Relaxed surfaces of Nb3Ge (P4/mmm)

Miller indices refer to the conventional cell with roughly a = 8.8 Å, c = 3.5 Å. A slab's termination, or an adsorbate's site, needn't be the most stable one. Unless it was free, the lattice is the bulk crystal's, which may come from another functional.

A (100) slab (8 Ge and 24 Nb atoms), relaxed in r2SCAN with the first 16 atoms held:
32
Lattice="3.51 0 0 0 8.8813 0 0 0 30.4747" pbc="T T F"
Nb 0 0 11.831
Nb 1.755 2.148 11.831
Nb 0 4.441 11.831
Nb 1.755 6.733 11.831
Ge 1.755 0 13.883
Nb 1.755 4.441 14.123
Nb 0 2.068 14.203
Nb 0 6.813 14.203
Nb 0 0 16.271
Ge 1.755 2.388 16.271
Nb 0 4.441 16.271
Ge 1.755 6.493 16.271
Nb 0 2.068 18.339
Nb 0 6.813 18.339
Nb 1.755 4.441 18.419
Ge 1.755 0 18.659
Ge 1.755 2.308 7.321
Nb 0 4.441 7.318
Ge 1.755 6.573 7.321
Nb 0 0 7.608
Nb 1.755 4.441 9.421
Nb 0 2.105 9.47
Nb 0 6.777 9.47
Ge 1.755 0 9.786
Nb 1.755 2.16 20.707
Nb 0 4.441 20.676
Nb 1.755 6.721 20.707
Nb 0 0 20.759
Ge 1.755 0 22.87
Nb 0 2.241 22.906
Nb 0 6.64 22.906
Nb 1.755 4.441 22.978

A (221) slab (20 Ge and 60 Nb atoms), relaxed in r2SCAN:
80
Lattice="11.3207 0 0 4.3531 10.4503 0 0 0 24.4623" pbc="T T F"
Ge 12.553 6.019 6.991
Ge 10.384 9.273 6.991
Ge 10.205 1.367 7.443
Nb 11.352 3.727 7.449
Ge 5.186 8.895 7.443
Nb 7.805 9.046 7.449
Nb 1.676 1.118 7.615
Nb 4.559 1.089 7.603
Nb 2.758 3.789 7.603
Nb 7.517 0.9 7.735
Nb 8.466 3.746 7.662
Nb 6.714 6.374 7.662
Nb 3.721 6.593 7.735
Nb 5.572 3.715 7.79
Nb 9.981 6.655 7.822
Nb 12.37 8.247 8.464
Nb 15.019 10.014 9.459
Ge 10.294 4.694 9.668
Ge 8.291 7.698 9.668
Nb 9.17 2.331 9.822
Nb 11.94 2.358 9.835
Nb 12.914 5.25 9.785
Nb 5.678 7.568 9.822
Nb 9.812 9.902 9.785
Nb 6.768 10.115 9.835
Nb 3.481 2.321 9.978
Nb 6.375 2.313 9.956
Nb 4.587 4.995 9.956
Nb 7.602 5.068 10.039
Ge 14.376 7.503 10.06
Ge 12.454 10.386 10.06
Nb 10.82 7.214 10.369
Nb 12.907 8.606 11.999
Ge 8.094 3.271 12.084
Ge 6.131 6.214 12.084
Nb 1.307 0.872 12.231
Nb 6.968 0.872 12.231
Nb 9.766 0.899 12.151
Nb 10.767 3.662 12.231
Nb 3.484 6.097 12.231
Nb 9.144 6.097 12.231
Nb 7.521 8.532 12.231
Nb 4.585 8.669 12.151
Nb 4.17 0.844 12.311
Nb 2.383 3.524 12.311
Ge 12.157 5.98 12.378
Ge 10.194 8.923 12.378
Nb 5.381 3.588 12.463
Nb 7.468 4.979 14.094
Ge 5.834 1.808 14.403
Ge 3.912 4.691 14.403
Nb 10.687 7.125 14.423
Nb 13.701 7.198 14.506
Nb 11.913 9.88 14.506
Nb 14.807 9.872 14.484
Nb 11.52 2.078 14.627
Nb 12.61 4.625 14.64
Nb 6.348 9.835 14.627
Nb 9.119 9.862 14.64
Nb 8.476 2.291 14.678
Nb 5.374 6.944 14.678
Ge 9.997 4.496 14.794
Ge 7.994 7.5 14.794
Nb 3.269 2.18 15.003
Nb 5.918 3.946 15.998
Nb 8.307 5.539 16.64
Nb 6.418 0.844 16.728
Nb 3.247 5.6 16.728
Nb 12.717 8.479 16.672
Nb 0.938 0.625 16.847
Nb 11.574 5.819 16.8
Nb 9.822 8.447 16.8
Nb 9.377 0.654 16.859
Nb 4.209 8.404 16.859
Ge 3.73 0.376 17.019
Nb 10.483 3.147 17.014
Ge 1.781 3.298 17.019
Nb 6.936 8.467 17.014
Ge 7.904 2.92 17.471
Ge 5.735 6.174 17.471
